Relaxed structures: Fm-3m SrO(100) on I41/amd CaCrO4(101)

8 cells of SrO(100) on 3 of CaCrO4(101), with [01-1] along [010]; the film is strained by −0.9% and −1.6% in the plane and +0.9% along its normal. The learned potential PET-MAD placed the film on the substrate, for up to three pairs of terminations. DFT then relaxed up to 6 Å on each side of the interface, with the rest of the substrate held and the rest of the film rigid, and the same atoms of each slab alone.

The interface (24 Ca, 24 Cr, 152 O and 56 Sr atoms), relaxed in r2SCAN+rVV10:
256
Lattice="-4.3511 5.7582 0 -9.2552 -11.5164 0 0 0 50.4" pbc="T T F"
O -11.724 -7.18 7.645
O -10.089 -1.422 7.645
O -4.103 -1.422 7.645
O -10.1 -9.301 7.651
Ca -12.773 -5.125 7.676
Ca -6.788 -5.125 7.676
O -8.465 -3.543 7.651
Ca -5.153 0.633 7.676
O -6.831 2.215 7.651
O -8.641 -6.517 8.168
O -7.006 -0.758 8.168
O -1.02 -0.758 8.168
O -11.057 -3.843 8.314
O -5.071 -3.843 8.314
O -3.437 1.915 8.314
Cr -11.374 -8.593 8.382
Cr -9.739 -2.834 8.382
Cr -3.754 -2.834 8.382
Cr -8.43 -6.368 9.762
Cr -6.796 -0.61 9.762
Cr -0.81 -0.61 9.762
O -13.095 -5.372 9.896
O -7.109 -5.372 9.896
O -5.474 0.386 9.896
O -11.115 -8.389 9.994
O -9.481 -2.631 9.994
O -3.495 -2.631 9.994
O -8.177 -7.819 10.48
O -9.75 -5.726 10.489
O -6.542 -2.061 10.48
O -8.116 0.032 10.489
O -2.13 0.032 10.489
O -4.907 3.697 10.48
Ca -11.38 -4.075 10.869
Ca -5.394 -4.075 10.869
Ca -3.759 1.683 10.869
Ca -10.081 -7.615 12.045
Ca -8.446 -1.857 12.045
Ca -2.46 -1.857 12.045
O -8.964 -9.655 12.476
O -11.736 -5.986 12.476
O -5.75 -5.986 12.476
O -7.329 -3.897 12.476
O -4.116 -0.228 12.476
O -5.695 1.861 12.476
O -10.322 -3.277 12.8
O -4.336 -3.277 12.8
O -2.702 2.482 12.8
O -8.384 -6.335 13.144
O -6.75 -0.577 13.144
O -0.764 -0.577 13.144
Cr -13.053 -5.34 13.239
Cr -7.067 -5.34 13.239
Cr -5.433 0.418 13.239
Cr -10.06 -3.079 14.421
Cr -4.074 -3.079 14.421
Cr -2.44 2.679 14.421
O -10.378 -7.842 14.516
O -8.743 -2.084 14.516
O -2.758 -2.084 14.516
O -12.791 -5.143 14.859
O -6.806 -5.143 14.859
O -5.171 0.616 14.859
O -7.026 -8.191 15.184
O -9.798 -4.522 15.184
O -3.813 -4.522 15.184
O -5.392 -2.433 15.184
O -2.178 1.236 15.184
O -3.757 3.325 15.184
Ca -8.702 -6.576 15.603
Ca -7.067 -0.817 15.603
Ca -1.082 -0.817 15.603
Ca -11.695 -4.314 16.785
Ca -5.709 -4.314 16.785
Ca -4.074 1.444 16.785
O -9.02 -8.457 17.203
O -10.599 -6.367 17.203
O -7.385 -2.699 17.203
O -8.964 -0.609 17.203
O -2.978 -0.609 17.203
O -5.75 3.06 17.203
O -13.592 -5.747 17.528
O -7.606 -5.747 17.528
O -5.971 0.011 17.528
O -10.019 -3.048 17.871
O -4.033 -3.048 17.871
O -2.399 2.711 17.871
Cr -10.337 -7.811 17.966
Cr -8.702 -2.053 17.966
Cr -2.716 -2.053 17.966
Cr -13.33 -5.549 19.148
Cr -7.344 -5.549 19.148
Cr -5.709 0.209 19.148
O -12.013 -4.554 19.243
O -6.027 -4.554 19.243
O -4.392 1.204 19.243
O -10.075 -7.613 19.587
O -8.44 -1.855 19.587
O -2.454 -1.855 19.587
O -7.082 -6.993 19.911
O -8.661 -4.903 19.911
O -5.447 -1.234 19.911
O -7.026 0.855 19.911
O -1.04 0.855 19.911
O -3.813 4.524 19.911
Ca -2.709 2.476 20.309
Ca -10.314 -3.271 20.354
Ca -4.346 -3.284 20.386
Ca -9.006 -6.804 21.496
Ca -7.363 -1.042 21.539
Ca -1.388 -1.05 21.471
O -7.874 -8.832 21.903
O -10.648 -5.161 21.901
O -4.657 -5.159 21.924
O -6.234 -3.073 21.924
O -2.993 0.608 21.927
O -4.584 2.711 21.924
O -10.988 -8.302 22.323
O -13.293 -5.52 22.447
O -9.261 -2.477 22.389
O -7.315 -5.529 22.494
O -3.21 -2.428 22.469
O -5.613 0.28 22.506
Cr -11.979 -4.528 22.622
Cr -6.002 -4.537 22.651
Cr -4.306 1.269 22.653
Cr -10.678 -8.067 23.912
O -9.367 -7.072 23.914
Cr -8.977 -2.263 23.991
O -7.662 -1.269 24.044
Cr -3.109 -2.353 24.109
O -11.786 -4.384 24.227
O -5.796 -4.38 24.238
O -4.08 1.441 24.261
O -1.812 -1.374 24.445
O -10.306 -9.455 24.709
O -11.914 -7.335 24.71
O -5.912 -7.317 24.733
O -8.652 -3.692 24.733
O -4.468 -1.709 24.747
Ca -0.034 -0.025 24.731
O -7.213 1.921 24.746
Ca -7.724 -5.84 24.811
Ca -5.903 0.059 24.813
O -8.596 -6.499 26.922
O -0.131 -0.102 26.961
Sr -2.731 0.229 27.024
O -5.303 0.512 26.983
Sr -4.873 3.063 27.017
Sr -9.047 -9.052 27.114
Sr -11.175 -6.235 27.113
Sr -6.111 -7.026 27.333
Sr -8.424 -3.965 27.333
Sr -5.527 -2.062 27.253
Sr -7.84 1 27.253
O -5.963 -4.509 27.4
O -10.941 -3.747 27.438
O -2.989 -2.263 27.402
O -7.979 -1.51 27.402
O -2.361 2.736 27.375
O -9.081 -9.108 29.728
O -11.239 -6.253 29.727
Sr -0.171 -0.134 29.691
O -2.681 0.236 29.714
Sr -5.19 0.599 29.737
O -4.853 3.11 29.717
O -6.234 -6.97 29.834
Sr -8.737 -6.605 29.802
O -8.404 -4.098 29.834
Sr -10.943 -3.749 29.843
Sr -2.991 -2.264 29.803
O -5.532 -1.919 29.791
O -7.705 0.956 29.791
Sr -2.351 2.743 29.764
Sr -5.884 -4.45 29.858
Sr -8.029 -1.547 29.858
Sr -9.077 -9.124 32.382
Sr -6.219 -6.965 32.382
O -8.736 -6.605 32.382
Sr -11.252 -6.245 32.382
O -5.878 -4.445 32.382
Sr -8.395 -4.085 32.382
O -10.911 -3.726 32.382
O -3.02 -2.286 32.382
Sr -5.537 -1.926 32.382
O -8.054 -1.566 32.382
O -0.163 -0.127 32.382
Sr -2.679 0.233 32.382
O -5.196 0.593 32.382
Sr -7.713 0.953 32.382
O -2.338 2.752 32.382
Sr -4.855 3.112 32.382
O -9.077 -9.124 34.98
O -6.219 -6.965 34.98
Sr -8.736 -6.605 34.98
O -11.252 -6.245 34.98
Sr -5.878 -4.445 34.98
O -8.395 -4.085 34.98
Sr -10.911 -3.726 34.98
Sr -3.02 -2.286 34.98
O -5.537 -1.926 34.98
Sr -8.054 -1.566 34.98
Sr -0.163 -0.127 34.98
O -2.679 0.233 34.98
Sr -5.196 0.593 34.98
O -7.713 0.953 34.98
Sr -2.338 2.752 34.98
O -4.855 3.112 34.98
Sr -9.077 -9.124 37.577
Sr -6.219 -6.965 37.577
O -8.736 -6.605 37.577
Sr -11.252 -6.245 37.577
O -5.878 -4.445 37.577
Sr -8.395 -4.085 37.577
O -10.911 -3.726 37.577
O -3.02 -2.286 37.577
Sr -5.537 -1.926 37.577
O -8.054 -1.566 37.577
O -0.163 -0.127 37.577
Sr -2.679 0.233 37.577
O -5.196 0.593 37.577
Sr -7.713 0.953 37.577
O -2.338 2.752 37.577
Sr -4.855 3.112 37.577
O -9.079 -9.125 40.17
O -6.221 -6.966 40.17
Sr -8.736 -6.605 40.174
O -11.254 -6.246 40.17
Sr -5.878 -4.446 40.174
O -8.396 -4.087 40.17
Sr -10.911 -3.726 40.174
Sr -3.021 -2.286 40.174
O -5.539 -1.927 40.17
Sr -8.054 -1.567 40.174
Sr -0.163 -0.127 40.174
O -2.681 0.232 40.17
Sr -5.196 0.593 40.174
O -7.714 0.952 40.17
Sr -2.338 2.752 40.174
O -4.857 3.111 40.17
Sr -9.078 -9.127 42.745
Sr -6.22 -6.968 42.745
O -8.737 -6.611 42.668
Sr -11.254 -6.248 42.745
O -5.88 -4.452 42.668
Sr -8.396 -4.088 42.745
O -10.913 -3.732 42.668
O -3.022 -2.292 42.668
Sr -5.538 -1.929 42.745
O -8.055 -1.573 42.668
O -0.164 -0.133 42.668
Sr -2.681 0.23 42.745
O -5.198 0.587 42.668
Sr -7.714 0.95 42.745
O -2.34 2.746 42.668
Sr -4.856 3.109 42.745

The strained slab of Fm-3m SrO(100) alone (56 O and 56 Sr atoms), relaxed in r2SCAN+rVV10:
112
Lattice="-4.3511 5.7582 0 -9.2552 -11.5164 0 0 0 28.8" pbc="T T F"
Sr -9.086 -9.131 6.653
Sr -6.228 -6.972 6.653
O -8.745 -6.613 6.715
Sr -11.262 -6.252 6.653
O -5.887 -4.454 6.715
Sr -8.404 -4.093 6.653
O -10.92 -3.734 6.715
O -3.029 -2.294 6.715
Sr -5.546 -1.933 6.653
O -8.063 -1.574 6.715
O -0.172 -0.135 6.715
Sr -2.689 0.226 6.653
O -5.205 0.585 6.715
Sr -7.722 0.946 6.653
O -2.347 2.744 6.715
Sr -4.864 3.105 6.653
O -9.086 -9.13 9.191
O -6.228 -6.971 9.191
Sr -8.745 -6.611 9.217
O -11.261 -6.251 9.191
Sr -5.887 -4.452 9.217
O -8.404 -4.092 9.191
Sr -10.92 -3.732 9.217
Sr -3.029 -2.292 9.217
O -5.546 -1.933 9.191
Sr -8.063 -1.573 9.217
Sr -0.172 -0.133 9.217
O -2.688 0.227 9.191
Sr -5.205 0.587 9.217
O -7.722 0.946 9.191
Sr -2.347 2.746 9.217
O -4.864 3.106 9.191
Sr -9.085 -9.129 11.803
Sr -6.227 -6.97 11.803
O -8.744 -6.61 11.803
Sr -11.26 -6.25 11.803
O -5.886 -4.45 11.803
Sr -8.403 -4.091 11.803
O -10.919 -3.731 11.803
O -3.029 -2.291 11.803
Sr -5.545 -1.931 11.803
O -8.062 -1.571 11.803
O -0.171 -0.132 11.803
Sr -2.687 0.228 11.803
O -5.204 0.588 11.803
Sr -7.721 0.948 11.803
O -2.346 2.747 11.803
Sr -4.863 3.107 11.803
O -9.085 -9.129 14.4
O -6.227 -6.97 14.4
Sr -8.744 -6.61 14.4
O -11.26 -6.25 14.4
Sr -5.886 -4.45 14.4
O -8.403 -4.091 14.4
Sr -10.919 -3.731 14.4
Sr -3.029 -2.291 14.4
O -5.545 -1.931 14.4
Sr -8.062 -1.571 14.4
Sr -0.171 -0.132 14.4
O -2.687 0.228 14.4
Sr -5.204 0.588 14.4
O -7.721 0.948 14.4
Sr -2.346 2.747 14.4
O -4.863 3.107 14.4
Sr -9.085 -9.129 16.997
Sr -6.227 -6.97 16.997
O -8.744 -6.61 16.997
Sr -11.26 -6.25 16.997
O -5.886 -4.45 16.997
Sr -8.403 -4.091 16.997
O -10.919 -3.731 16.997
O -3.029 -2.291 16.997
Sr -5.545 -1.931 16.997
O -8.062 -1.571 16.997
O -0.171 -0.132 16.997
Sr -2.687 0.228 16.997
O -5.204 0.588 16.997
Sr -7.721 0.948 16.997
O -2.346 2.747 16.997
Sr -4.863 3.107 16.997
O -9.087 -9.13 19.59
O -6.229 -6.971 19.59
Sr -8.744 -6.61 19.594
O -11.262 -6.251 19.59
Sr -5.886 -4.451 19.594
O -8.405 -4.092 19.59
Sr -10.919 -3.731 19.594
Sr -3.029 -2.292 19.594
O -5.547 -1.933 19.59
Sr -8.062 -1.572 19.594
Sr -0.171 -0.132 19.594
O -2.689 0.227 19.59
Sr -5.204 0.588 19.594
O -7.722 0.946 19.59
Sr -2.346 2.747 19.594
O -4.865 3.106 19.59
O -8.745 -6.617 22.089
O -5.888 -4.457 22.089
O -10.921 -3.737 22.089
O -3.03 -2.298 22.089
O -8.063 -1.578 22.089
O -0.172 -0.139 22.089
O -5.206 0.581 22.089
O -2.348 2.741 22.089
Sr -9.086 -9.132 22.165
Sr -6.229 -6.973 22.165
Sr -11.262 -6.253 22.165
Sr -8.404 -4.094 22.165
Sr -5.546 -1.935 22.165
Sr -2.689 0.225 22.165
Sr -7.722 0.945 22.165
Sr -4.864 3.104 22.165

The interface (24 Ca, 24 Cr, 152 O and 56 Sr atoms), relaxed in r2SCAN+rVV10:
256
Lattice="-4.3511 5.7582 0 -9.2552 -11.5164 0 0 0 51.84" pbc="T T F"
O -8.747 -6.604 6.52
O -7.112 -0.846 6.52
O -1.126 -0.846 6.52
Cr -8.473 -6.401 8.053
Cr -6.838 -0.643 8.053
Cr -0.852 -0.643 8.053
O -13.168 -5.421 8.246
O -7.182 -5.421 8.246
O -5.548 0.337 8.246
O -8.219 -7.882 8.82
O -9.83 -5.759 8.822
O -6.584 -2.123 8.82
O -8.195 -0.001 8.822
O -2.209 -0.001 8.822
O -4.95 3.635 8.82
Ca -11.554 -4.209 9.227
Ca -5.569 -4.209 9.227
Ca -3.934 1.549 9.227
Ca -9.991 -7.549 10.447
Ca -8.356 -1.791 10.447
Ca -2.37 -1.79 10.447
O -8.997 -9.685 10.848
O -11.773 -6.012 10.85
O -5.787 -6.012 10.85
O -7.362 -3.927 10.848
O -4.152 -0.254 10.85
O -5.727 1.831 10.848
O -10.312 -3.268 11.116
O -4.326 -3.268 11.116
O -2.691 2.49 11.116
O -8.393 -6.345 11.529
O -6.759 -0.587 11.529
O -0.773 -0.587 11.529
Cr -13.073 -5.357 11.592
Cr -7.088 -5.357 11.592
Cr -5.453 0.401 11.592
Cr -10.076 -3.091 12.739
Cr -4.09 -3.091 12.739
Cr -2.456 2.668 12.739
O -10.409 -7.864 12.856
O -8.774 -2.105 12.856
O -2.788 -2.105 12.856
O -12.791 -5.143 13.183
O -6.806 -5.143 13.183
O -5.171 0.616 13.183
O -7.026 -8.191 13.507
O -9.798 -4.522 13.507
O -3.813 -4.522 13.507
O -5.392 -2.433 13.507
O -2.178 1.236 13.507
O -3.757 3.325 13.507
Ca -8.702 -6.576 13.926
Ca -7.067 -0.817 13.926
Ca -1.082 -0.817 13.926
Ca -11.695 -4.314 15.108
Ca -5.709 -4.314 15.108
Ca -4.074 1.444 15.108
O -9.02 -8.457 15.527
O -10.599 -6.367 15.527
O -7.385 -2.699 15.527
O -8.964 -0.609 15.527
O -2.978 -0.609 15.527
O -5.75 3.06 15.527
O -13.592 -5.747 15.851
O -7.606 -5.747 15.851
O -5.971 0.011 15.851
O -10.019 -3.048 16.195
O -4.033 -3.048 16.195
O -2.399 2.711 16.195
Cr -10.337 -7.811 16.289
Cr -8.702 -2.053 16.289
Cr -2.716 -2.053 16.289
Cr -13.33 -5.549 17.471
Cr -7.344 -5.549 17.471
Cr -5.709 0.209 17.471
O -12.013 -4.554 17.566
O -6.027 -4.554 17.566
O -4.392 1.204 17.566
O -10.075 -7.613 17.91
O -8.44 -1.855 17.91
O -2.454 -1.855 17.91
O -7.082 -6.993 18.234
O -8.661 -4.903 18.234
O -5.447 -1.234 18.234
O -7.026 0.855 18.234
O -1.04 0.855 18.234
O -3.813 4.524 18.234
Ca -10.337 -3.288 18.653
Ca -4.351 -3.288 18.653
Ca -2.716 2.47 18.653
Ca -8.979 -6.785 19.835
Ca -7.344 -1.026 19.835
Ca -1.358 -1.026 19.835
O -7.882 -8.838 20.254
O -10.655 -5.169 20.254
O -4.669 -5.169 20.254
O -6.248 -3.08 20.254
O -3.034 0.589 20.254
O -4.613 2.679 20.254
O -10.875 -8.218 20.578
O -9.241 -2.459 20.578
O -3.255 -2.459 20.578
O -13.264 -5.498 20.907
O -7.275 -5.497 20.908
O -5.642 0.26 20.905
Cr -11.957 -4.512 21.02
Cr -5.968 -4.509 21.022
Cr -4.336 1.247 21.02
Cr -10.597 -8.004 22.166
O -9.289 -7.016 22.226
Cr -8.955 -2.242 22.164
Cr -2.97 -2.242 22.166
O -7.646 -1.253 22.227
O -1.662 -1.253 22.229
O -11.732 -4.34 22.658
O -5.738 -4.334 22.659
O -4.111 1.418 22.66
O -10.327 -9.436 22.936
O -11.902 -7.354 22.933
O -5.907 -7.348 22.931
O -8.684 -3.672 22.933
O -4.269 -1.588 22.941
O -7.048 2.09 22.943
Ca -7.684 -5.803 23.254
Ca -6.05 -0.044 23.269
Ca -0.067 -0.047 23.276
Ca -10.477 -3.39 24.46
Ca -4.475 -3.375 24.488
Ca -2.864 2.366 24.471
O -7.905 -7.636 24.906
O -9.511 -5.515 24.904
O -6.239 -1.848 24.965
O -7.844 0.268 24.958
O -1.871 0.258 24.973
O -4.617 3.902 24.98
O -10.529 -7.953 25.628
O -8.876 -2.178 25.612
Cr -9.226 -6.967 25.688
O -2.892 -2.18 25.694
Cr -7.578 -1.194 25.734
Cr -1.588 -1.19 25.768
O -8.842 -6.674 27.209
O -7.249 -0.937 27.281
O -1.228 -0.91 27.304
Sr -8.822 -6.617 29.728
Sr -3.083 -2.282 29.688
Sr -8.129 -1.571 29.677
Sr -0.27 -0.156 29.67
Sr -5.309 0.558 29.735
Sr -5.968 -4.46 29.777
Sr -10.998 -3.737 29.77
Sr -2.42 2.743 29.75
O -9.164 -9.162 29.867
O -6.29 -6.981 29.875
O -11.362 -6.252 29.865
O -8.481 -4.083 29.873
O -5.59 -1.963 29.884
O -2.802 0.242 29.873
O -7.812 0.977 29.88
O -4.93 3.056 29.878
Sr -9.168 -9.145 32.34
Sr -6.302 -6.98 32.345
Sr -11.349 -6.259 32.339
O -5.97 -4.462 32.33
Sr -8.483 -4.094 32.345
O -11 -3.74 32.324
O -3.101 -2.295 32.325
Sr -5.62 -1.94 32.342
O -8.136 -1.576 32.341
O -0.258 -0.146 32.336
Sr -2.769 0.217 32.337
O -5.291 0.574 32.327
Sr -7.799 0.944 32.341
O -2.423 2.741 32.323
Sr -4.945 3.097 32.338
O -8.825 -6.619 32.352
O -9.165 -9.138 34.938
O -6.308 -6.978 34.938
Sr -8.824 -6.619 34.938
O -11.341 -6.259 34.938
Sr -5.966 -4.459 34.938
O -8.483 -4.099 34.938
Sr -11 -3.739 34.938
Sr -3.109 -2.3 34.938
O -5.625 -1.94 34.938
Sr -8.142 -1.58 34.938
Sr -0.251 -0.141 34.938
O -2.768 0.219 34.938
Sr -5.284 0.579 34.938
O -7.801 0.939 34.938
Sr -2.427 2.739 34.938
O -4.943 3.099 34.938
Sr -9.165 -9.138 37.535
Sr -6.308 -6.978 37.535
O -8.824 -6.619 37.535
Sr -11.341 -6.259 37.535
O -5.966 -4.459 37.535
Sr -8.483 -4.099 37.535
O -11 -3.739 37.535
O -3.109 -2.3 37.535
Sr -5.625 -1.94 37.535
O -8.142 -1.58 37.535
O -0.251 -0.141 37.535
Sr -2.768 0.219 37.535
O -5.284 0.579 37.535
Sr -7.801 0.939 37.535
O -2.427 2.739 37.535
Sr -4.943 3.099 37.535
O -9.165 -9.138 40.132
O -6.308 -6.978 40.132
Sr -8.824 -6.619 40.132
O -11.341 -6.259 40.132
Sr -5.966 -4.459 40.132
O -8.483 -4.099 40.132
Sr -11 -3.739 40.132
Sr -3.109 -2.3 40.132
O -5.625 -1.94 40.132
Sr -8.142 -1.58 40.132
Sr -0.251 -0.141 40.132
O -2.768 0.219 40.132
Sr -5.284 0.579 40.132
O -7.801 0.939 40.132
Sr -2.427 2.739 40.132
O -4.943 3.099 40.132
Sr -9.165 -9.138 42.729
Sr -6.308 -6.979 42.729
O -8.826 -6.62 42.725
Sr -11.341 -6.259 42.729
O -5.968 -4.46 42.725
Sr -8.483 -4.1 42.729
O -11.002 -3.741 42.725
O -3.111 -2.301 42.725
Sr -5.626 -1.94 42.729
O -8.144 -1.581 42.725
O -0.253 -0.142 42.725
Sr -2.768 0.219 42.729
O -5.286 0.578 42.725
Sr -7.801 0.939 42.729
O -2.429 2.737 42.725
Sr -4.944 3.098 42.729
O -9.167 -9.144 45.224
O -6.309 -6.985 45.224
O -11.342 -6.265 45.224
O -8.485 -4.106 45.224
O -5.627 -1.946 45.224
O -2.769 0.213 45.224
O -7.803 0.933 45.224
O -4.945 3.092 45.224
Sr -8.825 -6.622 45.3
Sr -5.968 -4.462 45.3
Sr -11.001 -3.743 45.3
Sr -3.11 -2.303 45.3
Sr -8.143 -1.583 45.3
Sr -0.253 -0.144 45.3
Sr -5.286 0.576 45.3
Sr -2.428 2.735 45.3
